Relaxed structures: amorphous SiO2/HfO2 with an oxide layer of 75% Pr and 25% Ta

Each slab has the added oxide between SiO2 below and HfO2 above. Learned potentials melted, quenched and relaxed it. DFT then relaxed only its middle, for up to 12 steps.

A slab (Hf24O110Pr6Si24Ta2), relaxed in r2SCAN:
166
Lattice="10.5 0 0 0 10.5 0 0 0 30" pbc="T T F"
O 3.78 10.468 5.401
O 1.109 0.936 5.479
O 9.047 0.356 5.69
O 6.567 9.819 5.659
O 8.426 7.992 5.818
Si 2.573 0.771 6.16
Si 8.095 9.594 6.191
Si 10.237 1.318 6.314
O 10.096 2.97 6.324
O 6.473 6.124 6.316
Si 5.128 10.182 6.325
O 3.135 2.263 6.499
O 8.878 5.301 6.563
Si 7.968 6.648 6.673
O 5.051 3.951 6.844
O 5.435 1.147 7.006
O 4.681 8.892 7.21
Si 4.541 2.48 7.295
Si 9.962 4.317 7.287
Si 5.628 5.337 7.467
O 0.673 5.413 7.566
O 2.347 10.496 7.596
O 8.275 9.634 7.804
O 10.433 0.871 7.869
O 2.32 7.533 7.985
O 4.578 6.407 8.075
O 7.896 7.128 8.242
Si 3.906 7.888 8.223
O 10.276 7.886 8.448
Si 0.96 6.769 8.46
Si 1.273 0.52 8.7
O 9.624 3.639 8.733
O 6.603 4.826 8.665
Si 8.754 8.41 8.756
O 4.354 2.448 8.901
O 1.812 1.903 9.337
O 4.175 8.407 9.745
O 2.659 4.335 9.836
Si 3.095 2.755 9.89
O 1.041 9.983 9.935
O 1.104 6.368 10.034
Si 6.828 5.079 10.196
O 8.361 8.88 10.22
Si 9.512 3.621 10.337
O 6.735 6.624 10.62
O 8.282 4.6 10.713
Si 1.627 5.065 10.844
O 9.178 2.17 10.991
O 5.68 4.28 11.035
O 0.324 4.129 11.109
O 3.392 2.448 11.403
Si 4.015 8.658 11.356
Si 1.153 9.391 11.446
O 2.403 8.382 11.621
Si 8.617 9.097 11.787
O 10.213 8.783 11.929
O 4.436 10.095 11.871
O 8.151 0.11 12.195
Si 6.471 7 12.156
O 4.971 7.587 12.214
Si 8.37 1.728 12.321
O 2.226 5.372 12.325
O 1.423 0.086 12.548
O 7.031 2.654 12.472
Si 6.055 3.971 12.574
O 7.67 8.026 12.612
O 6.581 5.568 13.069
Pr 3.723 1.291 13.168
O 4.999 3.626 13.703
O 9.076 1.954 13.772
Si 2.149 5.605 13.923
Si 1.072 0.011 14.166
O 0.781 6.342 14.43
O 10.055 10.041 14.422
O 3.322 6.623 14.458
O 1.422 1.519 14.601
O 2.389 4.312 14.89
O 2.119 9.549 14.908
O 7.412 9.905 15.139
Ta 8.698 0.677 15.229
Pr 5.08 5.396 15.37
O 4.109 1.609 15.497
Pr 9.38 5.514 15.49
O 7.186 2.039 15.783
O 7.221 6.327 15.906
Pr 2.07 7.738 16.127
Pr 2.009 2.681 16.399
Ta 5.543 1.868 16.612
Pr 6.717 8.426 16.705
O 9.56 0.54 16.863
O 10.174 3.843 16.88
O 10.191 7.08 16.921
O 4.497 7.261 16.934
O 4.716 3.646 16.985
O 5.384 0.077 17.212
O 8.488 8.975 18.533
O 0.742 1.921 18.632
O 3.403 1.866 18.641
O 5.924 2.117 18.686
O 3.138 5.378 18.655
O 0.62 9.021 18.69
O 3.277 8.957 18.701
O 8.648 1.92 18.826
Hf 9.929 3.523 18.839
O 5.742 5.46 18.822
Hf 9.725 0.192 18.902
Hf 9.918 7.383 18.854
O 5.812 8.753 18.902
O 0.239 5.464 19.004
Hf 4.404 7.119 18.981
Hf 4.504 0.064 19.081
Hf 4.488 3.75 19.064
O 8.256 3.963 20.024
O 8.24 7.009 20.033
Hf 7.215 1.973 20.241
Hf 1.956 1.896 20.286
Hf 1.813 5.416 20.274
Hf 7.215 8.879 20.291
Hf 1.903 8.962 20.294
O 8.283 0.129 20.442
Hf 6.995 5.46 20.366
O 3.02 3.67 20.495
O 2.967 7.156 20.462
O 3.054 0.174 20.58
O 0.497 0.223 20.676
O 5.794 0.224 20.668
O 0.513 3.565 20.701
O 0.477 7.323 20.718
O 5.768 3.656 20.76
O 5.744 7.177 20.808
O 1.66 1.936 22.399
O 6.913 1.937 22.405
O 1.663 5.433 22.398
O 6.912 5.438 22.406
O 1.662 8.934 22.399
O 6.915 8.934 22.404
O 4.387 1.939 22.601
O 9.633 1.938 22.593
O 4.386 5.44 22.6
O 9.635 5.44 22.592
O 4.385 8.941 22.601
O 9.637 8.938 22.593
Hf 0.25 0.189 22.881
Hf 5.501 0.189 22.893
Hf 0.25 3.688 22.879
Hf 5.502 3.691 22.89
Hf 0.251 7.188 22.88
Hf 5.499 7.191 22.892
Hf 2.914 1.938 23.986
Hf 8.167 1.936 23.987
Hf 2.913 5.436 23.986
Hf 8.169 5.438 23.987
Hf 2.912 8.937 23.987
Hf 8.169 8.935 23.987
O 1.621 0.188 24.354
O 4.061 0.189 24.416
O 6.875 0.187 24.362
O 9.316 0.187 24.409
O 1.62 3.689 24.354
O 4.062 3.689 24.414
O 6.874 3.691 24.362
O 9.314 3.688 24.406
O 1.62 7.188 24.354
O 4.059 7.189 24.415
O 6.873 7.193 24.361
O 9.317 7.187 24.41

A slab (Hf24O110Pr6Si24Ta2), relaxed in r2SCAN:
166
Lattice="10.5 0 0 0 10.5 0 0 0 30" pbc="T T F"
O 0.8 4.905 5.487
O 2.121 7.28 5.471
O 0.813 2.128 5.832
O 10.127 7.461 5.842
O 3.674 9.359 5.776
O 4.831 1.484 5.881
O 3.021 3.514 5.948
Si 0.868 6.426 6.055
O 6.137 9.443 6.112
Si 1.425 3.586 6.236
O 0.05 10.174 6.245
Si 3.241 7.932 6.443
Si 4.831 10.38 6.355
Si 4.372 2.923 6.636
O 5.405 4.219 6.621
O 4.287 6.705 6.627
Si 9.913 8.779 6.796
O 6.742 6.724 6.864
Si 0.687 0.964 6.982
O 8.355 8.876 7.026
Si 6.857 8.357 7.107
Si 5.452 5.758 7.234
O 2.126 0.716 7.725
O 1.055 6.288 7.673
O 1.073 3.748 7.811
O 4.603 10.493 7.947
O 2.691 8.242 7.96
O 10.264 1.556 8.206
O 4.023 2.496 8.179
O 0.096 8.623 8.258
Si 3.498 0.993 8.577
Si 1.317 7.613 8.563
O 6.269 8.581 8.593
O 5.309 5.519 8.841
Si 0.381 2.865 8.965
O 9.68 3.592 9.734
O 1.575 2.591 10.023
Si 6.421 9.259 10.021
O 3.274 0.701 10.145
O 1.451 7.329 10.168
O 6.231 0.36 10.367
Si 5.085 5.499 10.426
O 7.974 8.974 10.416
O 3.673 6.165 10.817
O 5.074 3.963 10.918
O 5.359 8.552 11.019
Si 2.325 1.632 11.072
O 6.3 6.236 11.202
Si 9.442 3.562 11.349
Si 2.44 7.013 11.439
O 8.248 4.646 11.555
O 9.232 1.96 11.762
Si 6.099 0.568 11.99
O 1.222 0.93 11.985
Si 8.365 9.044 11.976
O 3.279 2.512 12.076
O 3 8.425 12.093
O 0.178 4.106 12.164
Si 7.543 5.967 12.171
Si 4.804 3.185 12.303
O 8.445 7.417 12.349
O 9.756 9.79 12.293
O 6.034 2.114 12.426
Si 4.545 8.882 12.397
O 4.682 10.497 12.54
Si 10.184 0.879 12.579
O 7.244 10.074 12.672
O 1.887 6.287 12.781
Pr 1.834 3.975 13.56
O 4.606 4.063 13.617
O 7.301 5.666 13.717
O 5.011 8.2 13.771
O 10.217 1.124 14.141
Pr 9.46 6.601 14.638
Pr 2.796 7.632 14.783
O 2.896 9.995 14.892
O 8.191 8.402 15.195
O 0.015 4.329 15.267
O 2.738 2.353 15.389
Pr 6.109 4.759 15.429
O 0.602 7.973 15.364
O 2.556 5.21 15.464
Pr 9.883 9.985 15.75
Si 2.794 0.722 15.882
O 7.566 3.14 15.945
Pr 6.198 9.062 15.899
O 4.699 7.021 16.35
O 8.236 5.701 16.527
O 7.791 0.263 16.592
Hf 9.203 3.852 16.6
O 1.356 0.66 16.687
Ta 2.775 3.846 16.672
O 4.19 0.711 16.775
O 4.413 4.376 17.207
O 9.652 2.334 18.052
O 6.466 7.653 18.148
O 1.862 4.621 18.15
O 2.787 2.316 18.257
Hf 4.709 6.456 18.255
O 9.774 7.521 18.329
O 9.801 10.286 18.337
Hf 7.846 1.002 18.379
O 6.041 2.174 18.375
O 9.714 4.936 18.419
O 6.352 5.111 18.449
O 2.667 7.222 18.388
O 5.979 10.21 18.374
Hf 8.034 6.329 18.622
Hf 0.972 0.981 18.675
Ta 4.455 0.993 18.722
O 2.742 10.277 18.697
Hf 0.878 6.365 18.801
Hf 6.134 3.655 19.84
Hf 9.63 3.589 19.931
Hf 2.661 3.67 19.913
O 4.581 7.765 19.913
Hf 2.77 8.748 19.945
Hf 6.288 8.901 19.893
Hf 9.706 8.949 19.888
O 7.913 2.562 19.962
O 4.362 2.437 20.142
O 0.903 2.516 20.055
O 4.293 5.012 20.128
O 0.955 7.794 20.227
O 8 7.771 20.153
O 7.937 10.323 20.201
O 0.968 5.092 20.401
O 8.015 5.073 20.351
O 0.865 10.304 20.378
O 4.527 10.304 20.379
O 2.69 3.913 21.995
O 6.187 3.914 21.997
O 9.689 3.909 21.999
O 2.689 9.161 22.011
O 6.188 9.162 22.011
O 9.688 9.158 22.01
O 2.69 1.187 22.198
O 6.192 1.187 22.201
O 9.69 1.182 22.203
O 2.689 6.439 22.196
O 6.194 6.439 22.201
O 9.691 6.437 22.197
Hf 0.941 0.072 22.494
Hf 4.44 0.074 22.494
Hf 7.939 0.072 22.497
Hf 0.94 5.324 22.481
Hf 4.44 5.327 22.481
Hf 7.942 5.325 22.484
Hf 2.691 2.663 23.58
Hf 6.191 2.663 23.582
Hf 9.691 2.658 23.583
Hf 2.69 7.906 23.59
Hf 6.192 7.908 23.592
Hf 9.692 7.905 23.59
O 0.941 1.515 24.013
O 4.441 1.516 24.011
O 7.941 1.513 24.016
O 0.943 3.953 23.952
O 4.437 3.955 23.952
O 7.936 3.951 23.954
O 0.94 6.759 24.012
O 4.44 6.76 24.01
O 7.946 6.758 24.015
O 0.94 9.2 23.966
O 4.439 9.2 23.966
O 7.936 9.199 23.968

A slab (Hf24O110Pr6Si24Ta2), relaxed in r2SCAN:
166
Lattice="10.5 0 0 0 10.5 0 0 0 30" pbc="T T F"
O 8.537 1.519 5.438
O 7.318 6.586 5.54
O 7.627 9.33 5.474
O 8.149 4.062 5.713
O 9.685 7.836 5.67
O 0.241 3.421 5.78
O 1.026 5.926 5.944
Si 9.214 2.897 6.097
O 5.529 4.662 6.085
Si 8.112 7.9 6.104
Si 7.677 0.293 6.168
O 2.837 4.144 6.332
Si 7.079 5.138 6.274
Si 0.442 7.311 6.523
O 6.146 0.677 6.602
Si 1.261 4.443 6.582
O 1.574 8.473 6.788
Si 4.309 4.074 7.01
O 4.557 2.524 7.323
O 8.451 0.153 7.586
O 9.367 2.627 7.695
O 7.882 7.853 7.725
Si 5.653 1.527 7.921
O 7.405 5.312 7.866
O 10.353 6.924 7.973
O 3.285 7.091 8.086
O 0.984 4.418 8.201
Si 2.449 8.462 8.172
O 4.376 4.827 8.445
Si 8.473 1.536 8.455
O 7.002 2.208 8.524
O 3.362 9.729 8.52
Si 7.291 6.694 8.714
O 5.745 7.101 8.863
Si 4.351 6.326 9.021
O 5.2 0.682 9.207
Si 0.149 7.485 9.492
O 1.546 8.307 9.511
O 9.133 0.966 9.835
Si 0.658 4.51 9.802
Si 3.876 0.014 9.869
O 9.632 8.675 9.945
O 8.004 6.526 10.126
O 2.966 1.312 10.324
O 0.519 6.089 10.255
O 1.881 3.739 10.499
O 9.824 3.9 10.574
O 3.952 6.126 10.575
Si 9.168 10.071 10.659
O 3.992 9.44 11.025
O 7.69 9.752 11.237
Si 2.769 2.605 11.276
O 4.165 3.478 11.49
O 6.22 5.071 11.471
Si 7.41 6.163 11.595
Si 4.61 5.019 11.659
O 10.129 10.356 11.974
Si 9.536 4.202 12.169
O 6.789 7.467 12.295
Pr 2.942 7.839 12.263
O 8.665 5.565 12.389
O 0.669 7.929 12.445
Si 7.349 8.965 12.613
O 2.171 2.25 12.728
O 8.541 3.062 12.859
O 4.031 5.693 12.984
O 0.306 4.144 13.131
Si 10.323 9.084 13.103
O 6.197 9.775 13.358
O 8.74 8.763 13.454
Pr 0.149 1.66 13.861
O 3.66 8.931 14.087
Pr 2.445 4.448 14.173
O 0.56 9.865 14.303
Si 5.133 9.451 14.553
Ta 7.818 3.56 14.651
O 6.099 3 14.86
O 2.254 6.619 15.043
O 4.647 0.35 15.2
O 7.897 5.225 15.39
O 8.985 2.433 15.508
O 5.807 8.425 15.56
O 3.44 3.099 15.741
Pr 2.318 9.762 15.983
O 0.996 1.414 16.082
Hf 5.124 1.877 16.329
O 1.219 4.555 16.256
Pr 7.264 7.173 16.614
Ta 2.019 6.375 16.859
O 0.655 7.923 16.893
O 6.797 1.255 16.987
O 8.661 9.043 16.982
Hf 1.953 2.849 17.08
O 3.256 7.935 17.252
O 3.441 1.04 17.388
O 3.472 5.278 17.52
Pr 8.899 1.219 17.713
Si 9.86 8.35 17.82
O 9.134 6.875 18.292
O 8.169 3.45 18.453
O 0.297 3.081 18.59
O 0.955 5.871 18.609
O 5.948 6.87 18.608
O 5.325 2.978 18.749
O 10.421 9.633 18.729
Hf 4.33 8.221 18.934
O 5.424 9.982 18.89
O 2.851 2.917 18.952
Hf 9.567 4.85 18.967
Hf 4.014 4.634 19.345
Hf 3.966 1.02 19.376
O 2.877 9.623 19.44
O 3.354 6.705 19.826
O 7.753 1.219 19.883
Hf 6.884 3.123 20.03
O 7.998 5.063 20.28
O 7.894 8.444 20.335
Hf 1.328 2.878 20.413
Hf 6.886 6.758 20.432
Hf 1.111 10.031 20.391
Hf 6.741 10.072 20.429
Hf 1.537 6.33 20.488
O 2.475 1.195 20.679
O 5.494 4.768 20.744
O 2.592 4.535 20.769
O 0.053 4.717 20.792
O 0.026 1.23 20.856
O 5.344 1.23 20.878
O 0.57 8.127 20.876
O 5.343 8.23 20.874
O 1.298 2.967 22.528
O 6.545 2.972 22.508
O 1.296 6.472 22.531
O 6.543 6.476 22.51
O 1.297 9.974 22.529
O 6.543 9.983 22.506
O 4.016 2.974 22.712
O 9.27 2.969 22.715
O 4.014 6.476 22.708
O 9.271 6.472 22.718
O 4.014 9.975 22.709
O 9.27 9.971 22.713
Hf 5.133 1.225 22.99
Hf 10.388 1.22 23.01
Hf 5.132 4.725 22.991
Hf 10.385 4.72 23.013
Hf 5.131 8.227 22.989
Hf 10.386 8.223 23.012
Hf 2.552 2.971 24.11
Hf 7.793 2.97 24.096
Hf 2.553 6.473 24.11
Hf 7.793 6.473 24.097
Hf 2.552 9.973 24.111
Hf 7.794 9.974 24.095
O 1.257 1.224 24.487
O 3.701 1.222 24.528
O 6.501 1.229 24.467
O 8.943 1.219 24.529
O 1.255 4.722 24.487
O 3.7 4.724 24.525
O 6.5 4.727 24.464
O 8.939 4.72 24.528
O 1.257 8.224 24.488
O 3.701 8.223 24.527
O 6.501 8.232 24.46
O 8.941 8.223 24.53

A slab (Hf24O110Pr6Si24Ta2), relaxed in r2SCAN:
166
Lattice="10.5 0 0 0 10.5 0 0 0 29" pbc="T T F"
O 0.289 7.352 5.024
O 8.168 8.371 5.023
O 7.539 0.433 5.183
O 8.546 5.795 5.232
O 2.95 8.216 5.229
O 5.524 9.154 5.154
O 7.878 3.098 5.558
Si 9.219 7.242 5.557
Si 7.068 9.426 5.624
O 3.415 0.221 5.885
O 10.325 4.081 5.929
Si 4.06 9.236 5.883
O 9.895 1.526 5.951
Si 1.636 7.568 5.95
Si 8.265 1.59 6.059
O 1.94 2.366 6.078
Si 8.732 4.411 6.051
Si 0.412 2.685 6.494
O 2.099 6.208 6.723
Si 2.875 1.327 6.928
O 1.203 8.597 7.14
O 9.375 7.399 7.174
O 7.112 9.356 7.256
O 4.313 8.902 7.435
O 7.849 1.303 7.638
O 4.19 2.051 7.574
O 8.316 4.594 7.595
Si 10.303 8.498 7.938
O 9.588 9.929 7.888
O 1.874 0.763 8.118
O 0.317 2.795 8.123
O 5.764 4.244 8.123
O 3.12 4.274 8.148
Si 2.657 5.803 8.198
Si 8.041 10.284 8.224
Si 4.426 3.384 8.477
O 3.954 6.67 8.654
Si 7.224 4.555 8.785
Si 4.11 8.269 8.871
Si 0.981 1.73 9.131
O 1.401 5.846 9.21
O 7.363 6.04 9.456
O 10.47 8.031 9.479
O 2.765 8.788 9.629
O 5.305 8.785 9.845
O 7.761 10.08 9.788
O 10.432 0.787 9.942
O 4.482 3.001 10.024
O 7.479 3.5 10.006
O 1.716 2.57 10.316
Si 0.519 6.69 10.251
O 9.728 5.892 10.79
Si 8.126 6.258 10.88
O 4.64 0.634 11.098
Si 2.349 8.598 11.183
Si 5.088 9.598 11.24
O 8.083 7.82 11.26
Si 7.913 9.404 11.255
Si 4.621 2.236 11.421
O 1.58 7.19 11.402
Si 0.107 0.286 11.462
O 1.302 9.721 11.582
Si 7.395 3.615 11.663
O 7.36 5.272 11.921
O 3.852 8.682 11.947
Si 1.674 2.695 11.96
O 6.502 9.665 12.026
O 9.204 10.11 12.007
O 5.946 2.869 12.136
O 3.296 2.485 12.343
O 0.61 1.49 12.406
O 8.576 3.026 12.488
O 1.268 3.946 12.828
O 2.958 10.029 13.797
O 5.637 7.687 13.999
Ta 3.965 8.401 14.286
Pr 9.829 3.348 14.512
O 2.813 7.015 14.54
O 9.438 7.503 14.568
Pr 2.932 3.814 14.802
O 8.526 1.538 14.942
Pr 9.629 10.067 14.864
O 1.406 1.788 15.047
O 4.161 1.687 15.125
Ta 2.705 0.517 15.425
Pr 6.444 2.397 15.464
Pr 7.308 7.005 15.468
O 8.05 4.42 15.692
O 1.016 4.649 15.748
O 4.901 4.365 15.751
Pr 0.721 7.002 15.769
O 7.876 9.288 15.894
O 4.269 9.377 15.858
O 1.248 9.568 15.857
O 2.871 3.211 17.427
O 2.839 0.492 17.472
O 9.897 3.155 17.511
O 9.954 8.337 17.517
O 9.804 0.351 17.595
O 6.327 0.482 17.57
O 6.418 3.179 17.606
O 2.838 5.72 17.599
O 9.895 5.741 17.567
O 6.498 5.758 17.555
O 6.277 8.358 17.599
Hf 4.62 4.418 17.773
Hf 8.189 4.369 17.817
O 2.803 8.453 17.76
Hf 1.123 4.33 17.863
Hf 8.04 9.61 17.874
Hf 4.615 9.513 17.956
Hf 1.067 9.57 18.006
Hf 2.889 1.813 19.099
Hf 9.851 1.759 19.087
Hf 6.377 1.77 19.154
Hf 2.852 6.994 19.176
Hf 6.362 6.986 19.162
Hf 9.845 7 19.171
O 1.141 2.859 19.314
O 4.602 2.902 19.265
O 8.147 2.884 19.316
O 8.117 8.138 19.307
O 4.617 8.123 19.445
O 4.559 0.359 19.546
O 4.655 5.608 19.529
O 1.058 8.114 19.469
O 1.146 0.373 19.564
O 8.07 0.377 19.576
O 1.097 5.571 19.561
O 8.145 5.594 19.566
O 2.864 1.492 21.257
O 6.36 1.489 21.256
O 9.863 1.487 21.256
O 2.856 6.74 21.252
O 6.363 6.737 21.254
O 9.865 6.737 21.254
O 2.861 4.214 21.447
O 6.363 4.212 21.447
O 9.863 4.209 21.443
O 2.863 9.466 21.448
O 6.362 9.462 21.446
O 9.863 9.461 21.445
Hf 1.113 0.082 21.739
Hf 4.613 0.082 21.74
Hf 8.113 0.079 21.738
Hf 1.111 5.331 21.736
Hf 4.612 5.329 21.735
Hf 8.114 5.329 21.736
Hf 2.862 2.746 22.84
Hf 6.362 2.744 22.839
Hf 9.863 2.745 22.838
Hf 2.861 7.994 22.836
Hf 6.362 7.995 22.835
Hf 9.863 7.994 22.837
O 1.113 1.454 23.211
O 4.613 1.455 23.212
O 8.112 1.453 23.208
O 1.112 6.703 23.21
O 4.608 6.704 23.203
O 8.114 6.703 23.206
O 1.11 3.896 23.265
O 4.612 3.896 23.265
O 8.114 3.895 23.266
O 1.111 9.145 23.266
O 4.613 9.144 23.265
O 8.111 9.144 23.265

A slab (Hf24O110Pr6Si24Ta2), relaxed in r2SCAN:
166
Lattice="10.5 0 0 0 10.5 0 0 0 30" pbc="T T F"
O 8.62 4.161 5.473
O 0.747 5.16 5.63
O 5.714 4.137 5.665
O 2.702 7.331 5.758
O 5.277 7.773 5.944
O 3.892 2.138 6.093
Si 7.195 4.681 6.143
O 7.341 6.293 6.082
Si 10.064 4.243 6.292
Si 2.022 5.938 6.347
O 3.81 9.864 6.27
O 3.202 4.806 6.381
Si 4.367 3.67 6.515
Si 3.845 8.242 6.512
O 0.061 2.708 6.641
O 7.486 8.92 6.73
Si 6.628 7.547 6.798
O 9.301 0.423 6.911
Si 3.911 0.792 7.051
O 9.757 8.275 7.644
Si 8.727 9.537 7.562
O 7.202 4.192 7.681
O 9.688 4.899 7.744
O 1.394 6.51 7.73
Si 9.943 1.676 7.766
O 5.21 1.019 8.046
O 2.667 0.768 8.061
O 4.679 3.568 8.105
O 3.847 7.892 8.116
O 6.277 7.185 8.365
Si 0.535 7.675 8.45
Si 8.517 4.153 8.601
O 8.979 2.593 8.717
O 1.433 8.998 8.694
O 0.371 0.977 8.897
Si 5.148 2.332 9.033
O 8.257 10.079 9.012
Si 1.675 0.043 9.098
Si 4.896 7.31 9.223
O 6.529 2.474 9.862
O 10.349 7.075 9.855
O 8.319 4.782 10.02
O 4.027 2.237 10.185
O 4.51 6.152 10.322
O 5.074 8.428 10.437
O 2.311 0.333 10.563
Si 8.709 9.973 10.56
O 8.275 8.436 11.017
O 10.289 9.929 11.011
O 8.13 0.807 11.241
Si 2.838 1.767 11.154
Si 9.452 7.294 11.193
Si 7.055 1.999 11.31
O 1.714 2.887 11.315
Si 8.709 4.498 11.55
Si 4.707 7.282 11.596
O 10.195 4.194 11.957
O 8.582 6.091 11.985
O 7.708 3.309 12.078
O 5.925 1.331 12.216
O 3.241 7.621 12.277
O 10.387 7.755 12.442
Si 0.045 9.417 12.571
O 3.402 1.596 12.678
Si 0.818 3.21 12.666
O 5.792 7.033 12.722
O 1.579 9.597 13.061
Si 4.726 0.854 13.166
O 0.084 1.877 13.164
O 4.348 9.771 13.173
Si 2.998 8.836 13.317
O 9.313 9.855 13.48
O 1.566 4.016 13.835
Pr 7.691 7.322 14.018
Pr 8.993 1.353 14.644
O 5.28 1.074 14.658
O 2.97 8.44 14.885
O 9.395 8.155 15.513
O 7.629 5.644 15.572
O 4.277 3.672 15.72
O 7.148 2.943 15.831
O 10.072 3.019 15.765
Pr 1.044 7.525 15.958
O 6.665 8.211 16.009
Pr 1.813 3.807 16.059
Ta 5.348 2.341 16.193
Pr 4.731 9.478 16.224
Hf 8.706 4.234 16.43
O 9.717 0.228 16.635
O 3.677 1.114 16.723
O 10.337 5.565 16.657
O 2.725 5.962 16.712
O 6.762 0.279 16.772
Hf 8.339 9.219 16.791
Pr 6.477 6.41 17.666
O 4.404 7.687 17.997
O 5.442 2.473 18.136
O 8.633 7.591 18.122
O 1.351 2.173 18.22
O 1.24 7.44 18.3
O 8.404 2.119 18.392
O 8.399 4.831 18.354
O 4.672 5.047 18.423
O 1.429 10.1 18.383
Hf 3.01 0.874 18.624
Hf 10.158 0.909 18.614
O 1.439 4.9 18.622
Ta 3.092 6.148 18.58
O 4.855 10.252 18.585
Hf 10.139 6.105 18.735
O 8.385 10.066 18.705
Hf 6.722 0.883 18.828
O 6.526 7.632 19.738
O 3.263 2.377 19.936
Hf 5.005 3.655 19.943
Hf 4.801 8.726 19.938
Hf 1.431 3.437 19.98
Hf 8.348 3.476 19.987
Hf 8.296 8.582 20.047
Hf 1.321 8.765 19.962
O 10.179 2.353 20.141
O 3.067 7.517 20.084
O 10.088 7.548 20.236
O 6.636 2.299 20.303
O 6.652 4.818 20.405
O 3.166 4.88 20.402
O 10.07 4.858 20.387
O 3.062 10.084 20.397
O 10.23 10.142 20.368
O 6.604 10.054 20.464
O 1.375 3.695 22.073
O 4.874 3.7 22.07
O 8.382 3.695 22.072
O 1.379 8.944 22.08
O 4.877 8.948 22.078
O 8.386 8.943 22.081
O 1.374 0.972 22.276
O 4.876 0.974 22.27
O 8.379 0.97 22.274
O 1.377 6.222 22.273
O 4.878 6.226 22.265
O 8.379 6.223 22.27
Hf 3.128 5.112 22.554
Hf 6.627 5.113 22.553
Hf 10.128 5.109 22.558
Hf 3.124 10.36 22.563
Hf 6.626 10.361 22.562
Hf 10.128 10.358 22.567
Hf 1.375 2.449 23.66
Hf 4.875 2.45 23.654
Hf 8.376 2.447 23.659
Hf 1.378 7.695 23.665
Hf 4.879 7.696 23.66
Hf 8.381 7.694 23.664
O 3.125 3.744 24.029
O 6.624 3.743 24.024
O 10.126 3.743 24.034
O 3.126 8.992 24.037
O 6.629 8.992 24.034
O 10.131 8.99 24.043
O 3.126 1.304 24.085
O 6.624 1.303 24.083
O 10.124 1.301 24.088
O 3.131 6.549 24.082
O 6.628 6.55 24.081
O 10.127 6.548 24.086
